Relaxed point defects in CsRbSmYS4 (Pmma)

Each is one defect in a periodic cell, named by the atoms that it adds and removes. Nearby atoms may have rearranged, and its site needn't be the most stable one. Unless it was free, the lattice is the bulk crystal's, which may come from another functional.

Cs in place of one S atom (Cs9Rb8S31Sm8Y8, charge +2, atomic moments summing to 0.5 μB), loosely relaxed in r2SCAN:
64
Lattice="0 8.2417 -7.1339 0 -8.2417 -7.1339 -15.787 0 0" pbc="T T T"
Sm -15.748 0.002 -14.252
Cs -11.692 -0.001 -12.109
S -6.426 -0.001 -11.86
S -1.35 -0.001 -11.786
Y -0.304 -2.429 -10.982
Y -0.303 2.428 -10.983
Y -7.892 -2.067 -10.708
Y -7.892 2.066 -10.708
S -14.294 -4.011 -9.63
S -14.293 4.009 -9.631
S -9.349 -4.139 -9.533
Cs -3.955 -4.118 -9.468
S -9.482 -0.001 -9.525
Cs -3.963 -0.001 -9.549
S -9.349 4.136 -9.533
Cs -3.954 4.116 -9.468
Cs -14.1 -0.004 -9.412
S -1.34 -1.948 -8.477
S -1.344 1.943 -8.482
Rb -11.813 -6.171 -8.367
S -6.423 -2.041 -8.364
S -6.428 2.039 -8.36
Rb -11.812 6.169 -8.367
S -6.411 -6.172 -8.322
S -1.45 -6.159 -8.324
S -6.407 6.17 -8.325
S -1.446 6.157 -8.32
Rb -11.563 -2.279 -8.201
Rb -11.566 2.276 -8.202
Sm -15.751 -4.045 -7.238
Sm -15.751 4.036 -7.24
Sm -7.853 -4.115 -7.121
Sm -7.888 -0.005 -7.123
Sm -7.853 4.12 -7.121
Sm -0.356 0.002 -6.718
Rb -3.998 -6.186 -5.951
Rb -4.098 -2.012 -5.959
S -14.333 -1.935 -6.008
S -14.33 1.933 -6.004
Rb -4.098 2.009 -5.96
Rb -3.999 6.183 -5.951
S -9.359 -6.161 -5.94
S -14.329 -6.13 -5.881
S -9.336 -2.062 -5.895
S -9.332 2.06 -5.899
S -14.334 6.127 -5.885
S -9.363 6.16 -5.936
S -1.618 -3.88 -4.892
S -1.618 3.878 -4.892
Cs -11.826 -4.077 -4.777
Cs -11.826 4.075 -4.776
S -6.393 -4.129 -4.715
Cs -11.808 -0.001 -4.747
S -6.411 -0.001 -4.714
S -6.393 4.126 -4.715
S -1.639 -0.002 -4.476
Y -7.877 -2.054 -3.544
Y -15.765 -2.025 -3.491
Y -15.765 2.021 -3.492
Y -7.877 2.052 -3.544
S -14.253 -0.002 -2.365
S -9.374 -0.001 -2.381
Cs -3.99 -0.001 -2.221
Sm -7.879 -0.004 -0.005

Cs in place of one Sm atom (Cs9Rb8S32Sm7Y8, charge -2), relaxed in r2SCAN:
64
Lattice="0 8.2417 -7.1339 0 -8.2417 -7.1339 -15.787 0 0" pbc="T T T"
Cs -11.916 -0.003 -11.915
S -6.409 -0.002 -11.854
S -1.605 -0.004 -11.517
Y -15.783 -2.069 -10.677
Y -7.91 -2.06 -10.702
Y -15.784 2.06 -10.678
Y -7.91 2.056 -10.703
Cs -3.96 -3.956 -9.594
Cs -3.96 3.949 -9.595
S -14.277 -4.165 -9.498
S -9.363 -4.139 -9.522
S -14.254 -0.003 -9.505
S -9.399 -0.002 -9.536
S -9.363 4.134 -9.522
S -14.279 4.158 -9.499
Cs -3.961 -0.002 -9.334
S -1.629 -5.903 -8.562
S -1.627 5.896 -8.562
Rb -11.899 -2.102 -8.356
Rb -11.898 2.095 -8.355
Rb -11.956 -6.227 -8.287
S -6.395 -6.187 -8.347
S -6.451 -2.068 -8.338
S -1.478 -2.061 -8.283
S -6.455 2.062 -8.336
S -1.477 2.053 -8.284
Rb -11.953 6.219 -8.288
S -6.393 6.184 -8.35
Sm -15.785 -4.159 -7.134
Sm -7.892 -4.142 -7.136
Sm -15.785 -0.004 -7.133
Sm -7.891 -0.005 -7.136
Sm -15.784 4.15 -7.133
Sm -7.891 4.141 -7.136
Cs -15.78 8.24 -7.133
Sm -7.892 8.238 -7.135
Rb -3.826 -6.227 -5.979
S -14.305 -2.063 -5.985
S -14.305 2.053 -5.983
Rb -3.825 6.22 -5.979
S -9.385 -6.186 -5.918
S -9.328 -2.068 -5.929
Rb -3.884 -2.102 -5.912
S -9.324 2.063 -5.931
Rb -3.884 2.095 -5.913
S -9.387 6.182 -5.917
S -14.152 -5.899 -5.702
S -14.152 5.894 -5.703
Cs -11.821 -0.003 -4.938
S -1.504 -4.165 -4.769
S -1.528 -0.002 -4.762
S -1.504 4.157 -4.769
S -6.422 -4.139 -4.749
Cs -11.822 -3.953 -4.674
S -6.386 -0.002 -4.734
Cs -11.823 3.946 -4.672
S -6.421 4.134 -4.749
Y -7.871 -2.061 -3.563
Y 0 -2.067 -3.591
Y -7.871 2.056 -3.562
Y 0.001 2.061 -3.589
S -14.175 -0.004 -2.753
S -9.374 -0.003 -2.418
Cs -3.865 -0.003 -2.353

Cs in place of one Sm atom (Cs9Rb8S32Sm7Y8, charge -1, atomic moments summing to 0.6 μB), relaxed in r2SCAN:
64
Lattice="0 8.2417 -7.1339 0 -8.2417 -7.1339 -15.787 0 0" pbc="T T T"
Cs -11.892 -0.003 -11.907
S -6.409 -0.003 -11.855
S -1.598 -0.003 -11.536
Y -7.909 -2.062 -10.7
Y -0.004 -2.071 -10.657
Y -7.909 2.056 -10.7
Y -0.004 2.064 -10.657
Cs -3.982 -3.986 -9.576
Cs -3.983 3.979 -9.575
S -14.283 -4.156 -9.507
S -9.368 -4.14 -9.523
S -14.271 -0.003 -9.509
S -9.398 -0.003 -9.537
S -14.282 4.149 -9.507
S -9.368 4.134 -9.523
Cs -3.986 -0.003 -9.357
S -1.603 -5.92 -8.552
S -1.602 5.912 -8.551
Rb -11.868 -2.089 -8.354
Rb -11.868 2.083 -8.354
Rb -11.898 -6.209 -8.304
S -6.395 -6.187 -8.346
S -6.444 -2.067 -8.339
S -1.482 -2.059 -8.29
S -6.448 2.062 -8.336
S -1.485 2.053 -8.292
Rb -11.898 6.203 -8.304
S -6.392 6.182 -8.349
Sm -15.785 -4.133 -7.132
Sm -7.891 -4.137 -7.136
Sm -15.785 -0.001 -7.132
Sm -7.891 -0.005 -7.136
Sm -15.785 4.123 -7.132
Sm -7.891 4.137 -7.136
Cs -15.783 8.239 -7.133
Sm -7.891 8.236 -7.136
Rb -3.883 -6.209 -5.963
S -14.298 -2.059 -5.979
S -14.295 2.053 -5.977
Rb -3.883 6.203 -5.964
S -9.383 -6.187 -5.92
S -9.334 -2.067 -5.928
Rb -3.914 -2.089 -5.914
S -9.331 2.062 -5.93
Rb -3.913 2.083 -5.914
S -9.387 6.182 -5.918
S -14.177 -5.919 -5.716
S -14.178 5.912 -5.717
Cs -11.796 -0.003 -4.911
S -1.502 -4.155 -4.759
S -1.513 -0.004 -4.756
S -1.501 4.149 -4.759
S -6.417 -4.14 -4.747
Cs -11.8 -3.986 -4.692
S -6.387 -0.003 -4.733
Cs -11.8 3.979 -4.692
S -6.417 4.134 -4.747
Y -15.777 -2.071 -3.612
Y -7.872 -2.062 -3.564
Y -15.777 2.064 -3.613
Y -7.872 2.056 -3.564
S -14.184 -0.003 -2.731
S -9.376 -0.003 -2.415
Cs -3.89 -0.003 -2.361

Cs in place of one Y atom (Cs9Rb8S32Sm8Y7, charge -2), loosely relaxed in r2SCAN:
64
Lattice="0 8.2417 -7.1339 0 -8.2417 -7.1339 -15.787 0 0" pbc="T T T"
S -1.683 -0.342 -12.104
S -6.407 0.003 -11.872
Cs -11.924 0.053 -11.843
Y -0.002 -2.054 -10.702
Y -7.895 -2.044 -10.701
Y -7.895 2.065 -10.702
Cs -0.008 2.059 -10.703
S -14.314 -4.14 -9.595
Cs -3.866 0.053 -9.563
Cs -3.867 4.066 -9.564
S -9.356 -4.118 -9.542
Cs -3.913 -4.079 -9.491
S -9.383 0.003 -9.534
S -9.39 4.116 -9.528
S -14.108 -0.337 -9.305
S -14.109 4.456 -9.308
Rb -11.835 -6.183 -8.533
S -1.523 -6.181 -8.355
S -6.417 -2.039 -8.359
S -1.496 -2.019 -8.384
S -1.497 6.139 -8.386
S -6.417 6.159 -8.359
S -6.404 -6.183 -8.348
Rb -11.949 2.059 -8.333
S -6.427 2.059 -8.329
Rb -11.844 -2.245 -8.231
Rb -11.842 6.364 -8.231
S -1.68 2.059 -7.906
Sm -0.001 -4.116 -7.153
Sm -7.878 -4.118 -7.133
Sm -7.913 -0.005 -7.139
Sm -0.001 -0.006 -7.116
Sm -7.913 4.124 -7.139
Sm -0.002 4.125 -7.12
Sm -7.878 8.238 -7.133
S -14.114 -6.182 -6.36
Rb -3.948 -1.874 -6.041
Rb -3.947 5.992 -6.041
S -9.362 -6.182 -5.941
Rb -3.846 -6.182 -5.94
S -14.293 -2.102 -5.886
S -9.372 -2.083 -5.911
S -14.267 2.061 -5.916
S -9.385 2.059 -5.923
S -14.294 6.22 -5.886
S -9.372 6.203 -5.91
Rb -3.957 2.06 -5.733
S -1.683 -3.78 -4.968
Cs -11.877 -0.043 -4.78
Cs -11.876 4.162 -4.78
Cs -11.924 -4.176 -4.708
S -6.401 -4.125 -4.744
S -6.442 -0.004 -4.723
S -1.48 0.016 -4.678
S -6.435 4.124 -4.729
S -1.474 4.101 -4.676
Y -7.895 -2.088 -3.567
Y -0.001 -2.065 -3.569
Y -7.896 2.064 -3.568
Y -0.001 2.055 -3.569
S -14.31 0.016 -2.459
S -9.35 -0.005 -2.414
Cs -3.912 -0.043 -2.357
Sm -0.001 -0.006 -0.021

Cs in place of one Y atom (Cs9Rb8S32Sm8Y7, charge -1, atomic moments summing to 0.6 μB), relaxed in r2SCAN:
64
Lattice="0 8.2417 -7.1339 0 -8.2417 -7.1339 -15.787 0 0" pbc="T T T"
S -1.648 -0.343 -12.094
Cs -11.894 0.039 -11.854
S -6.404 0.001 -11.873
Y -0.001 -2.096 -10.703
Y -7.896 -2.045 -10.702
Y -7.895 2.062 -10.702
Cs -0.003 2.058 -10.703
S -14.295 -4.144 -9.596
Cs -3.896 0.04 -9.551
Cs -3.897 4.079 -9.551
S -9.355 -4.117 -9.546
Cs -3.931 -4.092 -9.49
S -9.386 0.002 -9.531
S -9.39 4.118 -9.528
S -14.143 -0.342 -9.311
S -14.144 4.461 -9.312
Rb -11.791 -6.182 -8.513
S -6.42 -2.041 -8.356
S -1.493 -2.037 -8.371
S -6.42 6.161 -8.356
S -1.493 6.156 -8.371
S -6.402 -6.183 -8.349
S -1.505 -6.182 -8.347
Rb -11.796 -2.221 -8.253
Rb -11.899 2.059 -8.321
S -6.421 2.059 -8.335
Rb -11.795 6.341 -8.253
S -1.685 2.059 -7.922
Sm -15.754 -4.126 -7.184
Sm -7.881 -4.125 -7.135
Sm -7.909 0.002 -7.137
Sm -0.036 0.003 -7.087
Sm -7.909 4.117 -7.137
Sm -0.037 4.116 -7.087
S -14.106 -6.182 -6.348
Rb -3.891 -6.182 -5.951
Rb -3.995 -1.901 -6.018
Rb -3.995 6.02 -6.018
S -9.369 -6.182 -5.935
S -14.297 -2.086 -5.9
S -9.37 -2.081 -5.914
S -14.285 2.06 -5.924
S -9.388 2.059 -5.921
S -14.297 6.204 -5.9
S -9.37 6.2 -5.914
Rb -4 2.06 -5.757
S -1.646 -3.779 -4.959
Cs -11.86 -0.03 -4.781
Cs -11.859 4.149 -4.781
Cs -11.894 -4.162 -4.72
S -6.401 -4.124 -4.743
S -6.44 -0.005 -4.722
S -1.498 0.021 -4.677
S -6.437 4.124 -4.725
S -1.496 4.097 -4.675
Y -7.895 -2.082 -3.568
Y -0.002 -2.023 -3.569
Y -7.895 2.062 -3.568
Y -0.002 2.057 -3.569
S -14.292 0.021 -2.46
S -9.352 -0.005 -2.415
Cs -3.93 -0.03 -2.356
Sm -15.754 0.003 -0.05
Sm -7.882 0.002 -0.001

Rb in place of one S atom (Cs8Rb9S31Sm8Y8, charge +1), loosely relaxed in r2SCAN:
64
Lattice="0 8.2417 -7.1339 0 -8.2417 -7.1339 -15.787 0 0" pbc="T T T"
Cs -11.821 0 -12.015
S -6.493 0 -11.851
S -1.503 0 -11.915
Y -0.086 -2.072 -10.766
Y -0.087 2.072 -10.766
Y -7.938 -2.067 -10.707
Y -7.938 2.067 -10.707
S -9.309 -4.204 -9.56
S -14.302 -4.083 -9.572
Cs -4.022 0 -9.557
S -14.302 4.083 -9.572
S -9.309 4.204 -9.561
Cs -3.967 -4.146 -9.536
S -9.547 0 -9.488
Cs -3.967 4.146 -9.537
Rb -12.951 0.001 -8.512
Rb -11.857 -6.308 -8.384
S -1.454 -6.181 -8.414
S -1.529 -2.076 -8.401
S -6.453 -2.046 -8.371
S -6.451 2.046 -8.373
S -1.528 2.076 -8.399
S -1.456 6.181 -8.416
Rb -11.857 6.308 -8.384
S -6.392 -6.209 -8.334
S -6.394 6.209 -8.332
Rb -11.551 -2.816 -8.032
Rb -11.55 2.818 -8.032
Sm -0.014 -4.118 -7.178
Sm -0.014 4.121 -7.178
Sm -7.913 -8.24 -7.133
Sm -7.824 -4.142 -7.125
Sm -7.925 0.001 -7.142
Sm -0.291 -0.001 -7.077
Sm -7.824 4.139 -7.125
Rb -3.956 -6.181 -5.958
S -9.412 -6.149 -5.951
S -14.316 -1.994 -6.041
S -14.318 1.994 -6.043
S -9.41 6.149 -5.953
Rb -3.956 6.181 -5.958
S -14.315 -6.175 -5.947
S -9.332 -2.083 -5.889
Rb -3.999 -2.082 -5.941
S -9.334 2.083 -5.887
Rb -3.999 2.082 -5.941
S -14.313 6.175 -5.945
S -1.496 -4.088 -4.79
Cs -11.797 0 -4.774
S -6.376 0 -4.768
S -1.496 4.088 -4.79
S -6.401 -4.151 -4.727
Cs -11.855 -4.141 -4.687
S -1.567 0 -4.703
Cs -11.854 4.141 -4.687
S -6.401 4.151 -4.727
Y -15.78 -2.078 -3.603
Y -7.836 -2.036 -3.575
Y -7.836 2.036 -3.574
Y -15.78 2.078 -3.603
S -14.307 0 -2.467
S -9.358 0 -2.416
Cs -3.951 0 -2.36
Sm 0.001 -0.002 -0.042

Rb in place of one S atom (Cs8Rb9S31Sm8Y8, charge +3), relaxed in r2SCAN:
64
Lattice="0 8.2417 -7.1339 0 -8.2417 -7.1339 -15.787 0 0" pbc="T T T"
Sm -15.762 -0.003 -14.242
Cs -11.657 -0.001 -12.092
S -6.438 -0.001 -11.849
S -1.356 -0.001 -11.776
Y -0.332 -2.432 -10.99
Y -0.332 2.429 -10.988
Y -7.906 -2.069 -10.702
Y -7.907 2.068 -10.702
S -14.33 -4.019 -9.648
S -14.33 4.017 -9.647
S -9.36 -4.142 -9.532
Cs -3.997 -4.121 -9.468
Rb -14.132 -0.002 -9.489
S -9.496 -0.001 -9.524
Cs -4.012 -0.001 -9.537
S -9.36 4.141 -9.532
Cs -3.997 4.12 -9.468
S -1.318 -1.929 -8.496
S -1.316 1.928 -8.493
Rb -11.75 -6.18 -8.359
S -6.434 -2.041 -8.361
S -6.432 2.04 -8.363
Rb -11.75 6.179 -8.359
S -6.406 -6.177 -8.327
S -1.411 -6.152 -8.324
S -6.408 6.175 -8.326
S -1.413 6.15 -8.326
Rb -11.537 -2.264 -8.195
Rb -11.536 2.263 -8.194
Sm -15.74 -4.025 -7.245
Sm -15.74 4.028 -7.244
Sm -7.862 -4.121 -7.122
Sm -7.904 0.001 -7.121
Sm -7.862 4.117 -7.122
Sm -0.342 -0.003 -6.74
Rb -4.141 -2.02 -5.954
S -14.332 -1.935 -6.001
S -14.335 1.934 -6.002
Rb -4.142 2.019 -5.955
S -9.374 -6.162 -5.933
Rb -4.062 -6.181 -5.947
S -9.341 -2.066 -5.891
S -9.343 2.065 -5.889
S -9.373 6.161 -5.934
Rb -4.062 6.18 -5.947
S -14.345 -6.137 -5.849
S -14.342 6.135 -5.846
S -1.605 -3.862 -4.899
S -1.606 3.859 -4.899
Cs -11.789 -4.083 -4.763
Cs -11.789 4.083 -4.763
S -6.401 -4.131 -4.712
Cs -11.772 -0.001 -4.745
S -6.413 -0.001 -4.715
S -6.401 4.13 -4.712
S -1.603 -0.001 -4.492
Y -7.876 -2.054 -3.546
Y -15.744 -2.016 -3.488
Y -15.745 2.015 -3.489
Y -7.876 2.053 -3.546
S -14.262 -0.001 -2.368
S -9.373 -0.001 -2.385
Cs -4.016 -0.001 -2.256
Sm -7.886 0.001 -0.001

Rb in place of one S atom (Cs8Rb9S31Sm8Y8, charge -1), relaxed in r2SCAN:
64
Lattice="0 8.2417 -7.1339 0 -8.2417 -7.1339 -15.787 0 0" pbc="T T T"
Cs -11.703 0.002 -12.157
S -6.412 -0.001 -11.874
S -1.388 -0.003 -11.807
Y -0.271 -2.428 -10.948
Y -0.27 2.422 -10.939
Y -7.893 -2.06 -10.701
Y -7.891 2.059 -10.702
S -14.306 -4.051 -9.583
Cs -3.916 -0.003 -9.552
S -14.305 4.053 -9.58
S -9.362 -4.133 -9.545
Cs -3.935 -4.117 -9.462
Rb -14.156 -0.019 -9.53
S -9.46 0 -9.539
S -9.36 4.132 -9.545
Cs -3.935 4.116 -9.464
S -1.341 -1.94 -8.478
S -1.347 1.94 -8.474
Rb -11.873 -6.167 -8.355
S -6.397 -2.046 -8.352
S -6.392 2.045 -8.356
Rb -11.872 6.164 -8.359
S -6.404 -6.179 -8.329
S -1.504 -6.164 -8.298
S -6.406 6.177 -8.325
S -1.51 6.166 -8.298
Rb -11.617 -2.274 -8.172
Rb -11.621 2.275 -8.176
Sm -15.77 -4.059 -7.196
Sm -15.772 4.062 -7.195
Sm -7.855 -4.114 -7.127
Sm -7.886 0.003 -7.147
Sm -7.855 4.108 -7.127
Sm -0.283 0.001 -6.745
Rb -4.024 -1.995 -5.982
Rb -4.026 1.99 -5.983
S -14.328 -6.156 -5.912
Rb -3.961 -6.186 -5.948
S -9.367 -6.149 -5.934
S -9.349 -2.059 -5.898
S -14.327 -2.001 -5.938
S -14.328 2.004 -5.941
S -9.354 2.058 -5.898
S -9.365 6.147 -5.937
S -14.324 6.158 -5.912
Rb -3.963 6.185 -5.947
S -1.657 -3.926 -4.861
S -1.665 3.92 -4.863
Cs -11.879 -4.116 -4.758
Cs -11.862 0 -4.794
Cs -11.879 4.115 -4.761
S -6.365 -4.119 -4.724
S -6.383 -0.001 -4.72
S -6.366 4.12 -4.723
S -1.615 -0.002 -4.502
Y -7.879 -2.058 -3.557
Y -7.88 2.058 -3.558
Y -15.775 -2.039 -3.5
Y -15.773 2.039 -3.502
S -14.235 0 -2.385
S -9.387 0 -2.409
Cs -3.969 0.002 -2.254
Sm -15.77 -0.002 -0.015
Sm -7.891 0.002 -0.011

Rb in place of one S atom (Cs8Rb9S31Sm8Y8, charge +2, atomic moments summing to 0.5 μB), relaxed in r2SCAN:
64
Lattice="0 8.2417 -7.1339 0 -8.2417 -7.1339 -15.787 0 0" pbc="T T T"
Sm -7.906 0 -14.263
Cs -11.784 0 -12.039
S -1.509 0 -11.933
S -6.489 0 -11.837
Y -0.166 -2.164 -10.878
Y -0.166 2.164 -10.878
Y -7.935 -2.068 -10.699
Y -7.935 2.069 -10.699
S -9.314 -4.194 -9.551
S -14.294 -4.019 -9.603
Cs -4.025 0 -9.559
S -14.294 4.019 -9.603
S -9.314 4.195 -9.551
Cs -3.972 -4.125 -9.51
S -9.575 0 -9.469
Cs -3.972 4.125 -9.51
Rb -13.24 0.001 -8.658
Rb -11.804 -6.255 -8.377
S -1.425 -6.156 -8.395
S -6.449 -2.044 -8.368
S -1.459 -2.016 -8.438
S -6.448 2.045 -8.368
S -1.459 2.016 -8.438
S -1.425 6.156 -8.395
Rb -11.804 6.255 -8.377
S -6.391 -6.197 -8.319
S -6.39 6.197 -8.319
Rb -11.476 -2.621 -8.097
Rb -11.476 2.622 -8.096
Sm -15.77 -4.077 -7.21
Sm -15.77 4.076 -7.21
Sm -7.831 -4.14 -7.116
Sm -7.91 0 -7.126
Sm -7.83 4.14 -7.117
Sm -0.371 0 -6.895
S -14.318 -6.153 -5.95
Rb -3.998 -6.188 -5.956
Rb -4.049 -2.079 -5.953
S -14.33 -1.946 -6.033
S -14.33 1.946 -6.033
Rb -4.049 2.079 -5.953
S -14.318 6.152 -5.95
Rb -3.998 6.188 -5.956
S -9.403 -6.158 -5.937
S -9.319 -2.079 -5.873
S -9.318 2.079 -5.873
S -9.403 6.158 -5.937
S -1.505 -4.039 -4.821
Cs -11.768 0 -4.767
S -1.505 4.039 -4.821
S -6.398 -4.153 -4.714
Cs -11.82 -4.109 -4.725
S -6.371 0 -4.745
Cs -11.82 4.109 -4.724
S -6.398 4.153 -4.713
S -1.593 0 -4.592
Y -15.748 -2.077 -3.553
Y -7.832 -2.039 -3.555
Y -7.832 2.039 -3.555
Y -15.748 2.077 -3.553
S -14.28 0 -2.447
S -9.354 0 -2.406
Cs -3.977 0 -2.293
Sm -15.771 0 -0.045

Rb in place of one Sm atom (Cs8Rb9S32Sm7Y8, charge -2), relaxed in r2SCAN:
64
Lattice="0 8.2417 -7.1339 0 -8.2417 -7.1339 -15.787 0 0" pbc="T T T"
Sm -7.891 0 -14.265
Cs -11.913 -0.003 -11.914
S -6.405 -0.003 -11.856
S -1.584 -0.003 -11.589
Y -15.782 -2.058 -10.706
Y -7.907 -2.057 -10.706
Y -15.781 2.053 -10.706
Y -7.906 2.053 -10.706
Cs -3.947 -3.995 -9.573
Cs -3.947 3.989 -9.573
S -14.279 -4.153 -9.507
S -9.36 -4.136 -9.524
S -14.261 -0.003 -9.508
S -9.393 -0.002 -9.531
S -14.275 4.144 -9.506
S -9.361 4.131 -9.525
Cs -3.95 -0.003 -9.371
S -1.602 -5.965 -8.512
S -1.604 5.958 -8.512
S -6.401 -6.187 -8.353
Rb -11.957 -6.226 -8.293
Rb -11.899 -2.095 -8.35
S -6.45 -2.065 -8.339
S -1.474 -2.061 -8.3
Rb -11.898 2.088 -8.35
S -6.445 2.062 -8.342
S -1.477 2.055 -8.304
Rb -11.954 6.218 -8.294
S -6.405 6.181 -8.349
Sm 0.001 -4.172 -7.13
Sm -7.89 -4.142 -7.132
Sm -7.89 0.002 -7.132
Sm 0.001 -0.001 -7.134
Sm -7.891 4.131 -7.132
Sm -15.785 4.163 -7.135
Rb -15.783 8.237 -7.133
Rb -3.826 -6.224 -5.976
S -14.308 -2.059 -5.968
S -14.306 2.056 -5.967
Rb -3.824 6.218 -5.976
S -9.385 -6.185 -5.919
S -9.335 -2.067 -5.933
Rb -3.884 -2.095 -5.919
S -9.34 2.062 -5.929
Rb -3.882 2.088 -5.919
S -9.382 6.18 -5.923
S -14.177 -5.965 -5.757
S -14.179 5.955 -5.755
Cs -11.831 -0.002 -4.897
S -1.508 -4.153 -4.757
S -1.52 -0.007 -4.756
S -1.504 4.146 -4.759
S -6.418 -4.135 -4.741
Cs -11.835 -3.994 -4.693
S -6.385 -0.003 -4.734
Cs -11.834 3.987 -4.694
S -6.418 4.132 -4.741
Y -15.785 -2.062 -3.561
Y -7.876 -2.057 -3.567
Y -7.877 2.053 -3.569
Y 0 2.051 -3.564
S -14.198 -0.004 -2.678
S -9.373 -0.002 -2.409
Cs -3.869 -0.004 -2.352

Rb in place of one Sm atom (Cs8Rb9S32Sm7Y8, charge -1, atomic moments summing to 0.6 μB), relaxed in r2SCAN:
64
Lattice="0 8.2417 -7.1339 0 -8.2417 -7.1339 -15.787 0 0" pbc="T T T"
Sm -7.891 0.001 -14.265
Cs -11.895 -0.003 -11.912
S -6.402 -0.003 -11.856
S -1.574 -0.004 -11.607
Y -7.908 -2.058 -10.706
Y -0.015 -2.054 -10.674
Y -0.015 2.047 -10.674
Y -7.908 2.053 -10.707
Cs -3.969 -4.009 -9.56
Cs -3.969 4.002 -9.56
S -14.285 -4.137 -9.518
S -9.366 -4.137 -9.525
S -14.275 -0.003 -9.517
S -9.397 -0.003 -9.533
S -14.285 4.13 -9.518
S -9.366 4.132 -9.525
Cs -3.967 -0.003 -9.39
S -1.568 -5.957 -8.511
S -1.569 5.951 -8.512
S -6.394 -6.187 -8.35
Rb -11.905 -6.209 -8.309
Rb -11.865 -2.084 -8.35
S -6.444 -2.067 -8.34
S -1.484 -2.056 -8.299
S -1.482 2.049 -8.298
Rb -11.864 2.079 -8.35
S -6.44 2.061 -8.343
Rb -11.904 6.203 -8.309
S -6.399 6.182 -8.347
Sm -15.784 -4.136 -7.135
Sm -7.891 -4.143 -7.131
Sm -15.785 -0.005 -7.134
Sm -7.891 0 -7.131
Sm -15.784 4.131 -7.134
Sm -7.891 4.13 -7.131
Rb -15.784 8.237 -7.134
Rb -3.878 -6.209 -5.959
S -14.299 -2.056 -5.968
S -14.301 2.049 -5.969
Rb -3.877 6.203 -5.959
S -9.393 -6.187 -5.92
S -9.341 -2.067 -5.931
Rb -3.917 -2.084 -5.919
S -9.345 2.061 -5.927
Rb -3.917 2.078 -5.919
S -9.388 6.181 -5.924
S -14.215 -5.957 -5.756
S -14.214 5.95 -5.755
Cs -11.814 -0.003 -4.878
S -1.495 -4.137 -4.75
S -1.505 -0.003 -4.751
S -6.411 -4.137 -4.74
Cs -11.812 -4.008 -4.708
S -6.381 -0.003 -4.732
Cs -11.812 4.002 -4.707
S -6.411 4.132 -4.74
S -1.495 4.13 -4.75
Y -15.766 -2.055 -3.592
Y -7.874 -2.059 -3.568
Y -15.766 2.047 -3.592
Y -7.874 2.053 -3.567
S -14.207 -0.004 -2.661
S -9.375 -0.003 -2.409
Cs -3.886 -0.003 -2.355

Rb in place of one Y atom (Cs8Rb9S32Sm8Y7, charge -2), relaxed in r2SCAN:
64
Lattice="0 8.2417 -7.1339 0 -8.2417 -7.1339 -15.787 0 0" pbc="T T T"
S -1.646 -0.282 -12.055
Cs -11.917 0.045 -11.852
S -6.41 0 -11.871
Y -0.003 -2.053 -10.702
Y -7.895 -2.048 -10.701
Y -7.895 2.063 -10.701
Rb -0.004 2.06 -10.703
S -14.308 -4.142 -9.581
Cs -3.874 0.044 -9.552
Cs -3.874 4.074 -9.553
S -9.361 -4.12 -9.541
Cs -3.914 -4.087 -9.497
S -9.381 0.001 -9.533
S -9.386 4.118 -9.529
S -14.145 4.398 -9.351
S -14.146 -0.281 -9.35
Rb -11.851 -6.183 -8.488
S -1.52 -6.182 -8.354
S -6.418 -2.044 -8.355
S -1.496 -2.027 -8.374
S -1.497 6.147 -8.375
S -6.418 6.163 -8.355
S -6.407 -6.183 -8.347
Rb -11.86 -2.208 -8.252
Rb -11.951 2.059 -8.34
S -6.427 2.059 -8.332
Rb -11.86 6.326 -8.253
S -1.647 2.058 -7.985
Sm -7.882 -4.12 -7.133
Sm -0.002 -4.124 -7.136
Sm -7.909 -0.004 -7.138
Sm 0 0.001 -7.13
Sm -7.909 4.122 -7.138
Sm -0.001 4.117 -7.133
Sm -7.883 8.238 -7.132
S -14.145 -6.183 -6.284
Rb -3.931 -1.914 -6.017
Rb -3.931 6.032 -6.017
S -9.363 -6.183 -5.936
Rb -3.842 -6.183 -5.93
S -14.292 -2.094 -5.896
S -9.372 -2.078 -5.913
S -14.268 2.06 -5.916
S -9.382 2.058 -5.921
S -14.294 6.213 -5.895
S -9.372 6.197 -5.913
Rb -3.941 2.059 -5.779
S -1.647 -3.841 -4.92
Cs -11.877 -0.036 -4.774
Cs -11.876 4.154 -4.774
Cs -11.918 -4.168 -4.718
S -6.405 -4.123 -4.741
S -6.436 -0.003 -4.725
S -1.485 0.017 -4.689
S -6.431 4.122 -4.73
S -1.483 4.1 -4.69
Y -7.895 -2.082 -3.567
Y -0.001 -2.071 -3.569
Y -7.895 2.063 -3.567
Y -0.002 2.057 -3.569
S -14.306 0.018 -2.446
S -9.356 -0.004 -2.411
Cs -3.914 -0.036 -2.362
Sm -0.002 0 -0.004
